Relaxed structures from a DFT study of As on In's site in InP (F-43m)

They can include metastable forms, forms that only their symmetry keeps from distorting, and reference structures, such as a clean host or a free molecule. Many lattices were held, and may come from another functional. Learned potentials proposed many of the starting structures, and made any amorphous part.

A supercell with the defect (1 As, 107 In and 108 P atoms, charge +2), relaxed in r2SCAN:
216
Lattice="0 0 17.7201 0 17.7203 0 -17.7203 0 0" pbc="T T T"
In -8.857 2.958 0
In -2.951 2.956 0.004
In -11.813 5.91 -0.001
In -5.909 5.903 0.001
In -14.771 8.861 0.005
In -8.863 8.859 -0.001
In -11.815 11.819 0.006
In -0.061 11.821 0.006
In -2.95 14.71 0.006
In -14.772 14.826 0.005
In -17.663 17.716 0.004
In -5.907 17.717 0.004
P -4.396 1.443 1.478
P -16.246 1.5 1.477
P -10.337 1.478 1.478
P -13.289 4.431 1.48
P -7.374 4.421 1.482
P -1.48 4.437 1.474
P -16.242 7.378 1.474
P -10.346 7.393 1.482
P -4.432 7.383 1.479
P -7.384 10.336 1.479
P -1.476 10.313 1.478
P -13.325 10.372 1.481
P -10.331 13.288 1.475
P -4.454 13.292 1.477
P -13.266 16.243 1.477
P -7.39 16.247 1.473
P -16.353 13.4 1.589
P -1.367 16.135 1.585
In -2.949 11.82 2.894
In -14.772 17.715 2.894
In -8.861 0.005 2.954
In -11.828 2.938 2.952
In -5.892 2.939 2.955
In -0.001 2.982 2.953
In -14.764 5.907 2.953
In -8.859 5.906 2.955
In -2.958 5.907 2.953
In 0 8.832 2.954
In -11.829 8.874 2.956
In -5.89 8.875 2.954
In -14.772 11.818 3.015
In -8.861 11.81 2.954
In -11.786 14.767 2.953
In -5.936 14.769 2.952
As 0 14.769 2.952
In -2.95 17.714 3.01
P -1.365 13.4 4.32
P -16.353 16.131 4.32
P -13.326 1.441 4.427
P -7.384 1.479 4.427
P -1.478 1.5 4.428
P -16.241 4.436 4.432
P -10.347 4.421 4.424
P -4.432 4.431 4.427
P -13.289 7.381 4.428
P -7.374 7.393 4.424
P -1.479 7.377 4.432
P -16.244 10.312 4.431
P -10.336 10.334 4.428
P -4.395 10.373 4.427
P -13.265 13.29 4.431
P -7.388 13.288 4.432
P -10.33 16.246 4.432
P -4.454 16.243 4.429
In -5.923 0.015 5.92
In -14.771 2.953 5.903
In -8.863 2.957 5.905
In -2.967 2.97 5.921
In -11.811 5.904 5.906
In -5.909 5.91 5.906
In -0.001 5.905 5.91
In -14.751 8.843 5.921
In -8.856 8.857 5.906
In -2.95 8.858 5.901
In -17.66 11.818 5.902
In -11.794 11.798 5.922
In -5.908 11.816 5.904
In -14.772 14.705 5.902
In -8.861 14.765 5.91
In -2.949 14.826 5.9
In -11.815 17.714 5.901
In -0.06 17.714 5.899
P -16.247 1.441 7.348
P -1.475 10.371 7.349
P -4.395 13.293 7.347
P -13.325 16.239 7.349
P -10.343 1.472 7.378
P -4.433 1.48 7.386
P -13.295 4.424 7.378
P -7.385 4.432 7.38
P -1.475 4.431 7.385
P -16.245 7.382 7.385
P -10.336 7.382 7.382
P -4.426 7.389 7.378
P -13.286 10.333 7.387
P -7.379 10.341 7.379
P -16.244 13.289 7.408
P -10.336 13.292 7.386
P -7.384 16.241 7.384
P -1.476 16.243 7.407
In -0.001 2.939 8.844
In -17.719 8.874 8.846
In -11.829 14.764 8.846
In -5.89 14.767 8.846
In -8.863 0 8.862
In -2.967 0.015 8.876
In -11.815 2.953 8.861
In -5.912 2.96 8.863
In -14.766 5.902 8.864
In -8.86 5.905 8.862
In -2.954 5.91 8.861
In -11.808 8.854 8.866
In -5.905 8.861 8.859
In -14.751 11.799 8.877
In -8.856 11.815 8.863
In -2.95 11.819 8.862
In 0 14.766 8.887
In -14.771 17.715 8.86
P -13.296 1.472 10.331
P -7.384 1.476 10.338
P -1.474 1.478 10.337
P -16.249 4.42 10.327
P -10.339 4.429 10.335
P -4.428 4.432 10.338
P -13.292 7.382 10.338
P -7.382 7.385 10.335
P -1.472 7.392 10.328
P -16.245 10.335 10.338
P -10.336 10.338 10.338
P -4.426 10.342 10.331
P -13.288 13.292 10.339
P -7.373 13.296 10.327
P -1.479 13.288 10.343
P -16.242 16.246 10.342
P -10.346 16.239 10.327
P -4.432 16.241 10.337
In -11.812 0.001 11.81
In -5.909 -0.001 11.817
In 0 0.005 11.814
In -14.767 2.956 11.81
In -8.862 2.956 11.814
In -2.953 2.956 11.815
In -17.718 5.906 11.814
In -11.812 5.906 11.813
In -5.909 5.908 11.813
In -14.766 8.856 11.818
In -8.86 8.858 11.815
In -2.954 8.859 11.81
In -11.811 11.814 11.816
In -5.909 11.814 11.81
In -0.001 11.81 11.814
In -14.764 14.767 11.813
In -8.859 14.765 11.814
In -2.958 14.767 11.812
P -16.246 1.479 13.289
P -10.336 1.475 13.288
P -4.427 1.474 13.294
P -13.293 4.431 13.289
P -7.382 4.429 13.291
P -1.473 4.421 13.299
P -16.249 7.393 13.3
P -10.339 7.385 13.291
P -4.428 7.382 13.288
P -13.295 10.342 13.296
P -7.385 10.34 13.288
P -1.474 10.335 13.289
P -16.241 13.288 13.284
P -10.347 13.296 13.3
P -4.432 13.293 13.289
P -13.289 16.24 13.289
P -7.374 16.238 13.299
P -1.48 16.246 13.283
In -14.753 0.014 14.75
In -0.001 14.767 14.738
In -8.858 0 14.762
In 0.002 2.939 14.781
In -11.808 2.958 14.762
In -5.907 2.953 14.767
In -14.767 5.91 14.764
In -8.862 5.906 14.764
In -2.953 5.905 14.765
In -11.816 8.859 14.767
In -5.912 8.857 14.76
In -0.001 8.876 14.781
In -14.771 11.817 14.767
In -8.863 11.815 14.763
In -2.967 11.799 14.751
In -11.828 14.769 14.782
In -5.892 14.766 14.781
In -2.951 17.716 14.764
P -13.288 1.48 16.24
P -7.379 1.473 16.247
P -16.246 4.431 16.241
P -10.336 4.432 16.245
P -4.427 4.426 16.246
P -13.296 7.389 16.248
P -7.384 7.382 16.244
P -1.474 7.384 16.242
P -10.342 10.342 16.247
P -4.433 10.334 16.24
P -7.384 13.293 16.241
P -1.478 13.293 16.22
P -16.246 16.244 16.22
P -10.337 16.242 16.242
P -1.476 1.443 16.277
P -16.247 10.372 16.279
P -13.326 13.293 16.279
P -4.396 16.242 16.277
In -11.798 0.015 17.705
In -14.753 2.97 17.706
In 0 5.906 17.715
In -2.967 8.844 17.705
In -5.923 11.8 17.705
In -8.861 14.766 17.715
